Relaxed crystal structures

Cu2GeSiO6 (Pmmn), relaxed in r2SCAN+U:
{"group": "Pmmn", "origin": 2, "cell": {"a": 8.625, "b": 5.794, "c": 4.748}, "sites": [["Cu", "4d", 0, 0, 0.5], ["Si", "2a", 0.25, 0.25, 0.0911], ["Ge", "2b", 0.25, 0.75, 0.0835], ["O", "4e", 0.25, 0.0137, 0.8922], ["O", "4f", 0.0949, 0.25, 0.2846], ["O", "4f", 0.0839, 0.75, 0.2896]]}

Cu2Cd(BO3)2 (I-42m), relaxed in r2SCAN+U:
{"group": "I-42m", "cell": {"a": 8.871, "c": 6.24}, "sites": [["Cd", "4c", 0, 0.5, 0], ["Cu", "8i", 0.1155, 0.1155, 0.3037], ["B", "8i", 0.2978, 0.2978, 0.2828], ["O", "8i", 0.401, 0.401, 0.2193], ["O", "16j", 0.3322, 0.1467, 0.3091]]}

Cu2GeSiO6 (Pmma), relaxed in r2SCAN+U:
{"group": "Pmma", "cell": {"a": 8.556, "b": 5.788, "c": 4.767}, "sites": [["Cu", "4h", 0, 0.2454, 0.5], ["Si", "2e", 0.25, 0, 0.09], ["Ge", "2f", 0.25, 0.5, 0.0811], ["O", "4k", 0.25, 0.2354, 0.891], ["O", "4i", 0.0943, 0, 0.2839], ["O", "4j", 0.0822, 0.5, 0.2865]]}

Cu3GeSi2O9 (Pmma), relaxed in r2SCAN+U:
{"group": "Pmma", "cell": {"a": 8.606, "b": 8.624, "c": 4.742}, "sites": [["Cu", "2c", 0, 0, 0.5], ["Cu", "4h", 0, 0.3301, 0.5], ["Si", "4k", 0.25, 0.1639, 0.0947], ["Ge", "2f", 0.25, 0.5, 0.0799], ["O", "2e", 0.25, 0, 0.9127], ["O", "4k", 0.25, 0.3209, 0.8914], ["O", "8l", 0.0947, 0.1657, 0.2873], ["O", "4j", 0.0831, 0.5, 0.2859]]}

Cu3GeSi2O9 (P-1), relaxed in r2SCAN+U:
{"group": "P-1", "cell": {"a": 8.82, "b": 8.907, "c": 8.779, "alpha": 111.87, "beta": 111.81, "gamma": 111.34}, "sites": [["Cu", "2i", 0.4647, 0.0447, 0.6561], ["Cu", "2i", 0.0457, 0.6529, 0.4638], ["Cu", "2i", 0.6571, 0.4655, 0.0448], ["Ge", "2i", 0.2122, 0.0789, 0.8274], ["Si", "2i", 0.0799, 0.8126, 0.2113], ["Si", "2i", 0.821, 0.2195, 0.0777], ["O", "2i", 0.9717, 0.0246, 0.7325], ["O", "2i", 0.0253, 0.7197, 0.9842], ["O", "2i", 0.7337, 0.9927, 0.0104], ["O", "2i", 0.2148, 0.938, 0.6273], ["O", "2i", 0.9453, 0.6325, 0.2153], ["O", "2i", 0.6309, 0.2186, 0.9476], ["O", "2i", 0.3803, 0.3321, 0.9482], ["O", "2i", 0.3176, 0.9178, 0.3688], ["O", "2i", 0.9317, 0.3718, 0.319]]}

Cu3GeSi2O9 (P21/m), relaxed in r2SCAN+U:
{"group": "P2_1/m", "cell": {"a": 8.625, "b": 8.672, "c": 5.527, "beta": 121.35}, "sites": [["Cu", "2a", 0, 0, 0], ["Cu", "4f", 0.3313, 0.0002, 0.0007], ["Si", "2e", 0.0295, 0.25, 0.5964], ["Si", "2e", 0.7009, 0.25, 0.5952], ["Ge", "2e", 0.3606, 0.25, 0.5821], ["O", "2e", 0.8049, 0.25, 0.4142], ["O", "2e", 0.1181, 0.25, 0.3917], ["O", "2e", 0.4757, 0.25, 0.3913], ["O", "4f", 0.0965, 0.0961, 0.7907], ["O", "4f", 0.7633, 0.0956, 0.7887], ["O", "4f", 0.4284, 0.0837, 0.7857]]}
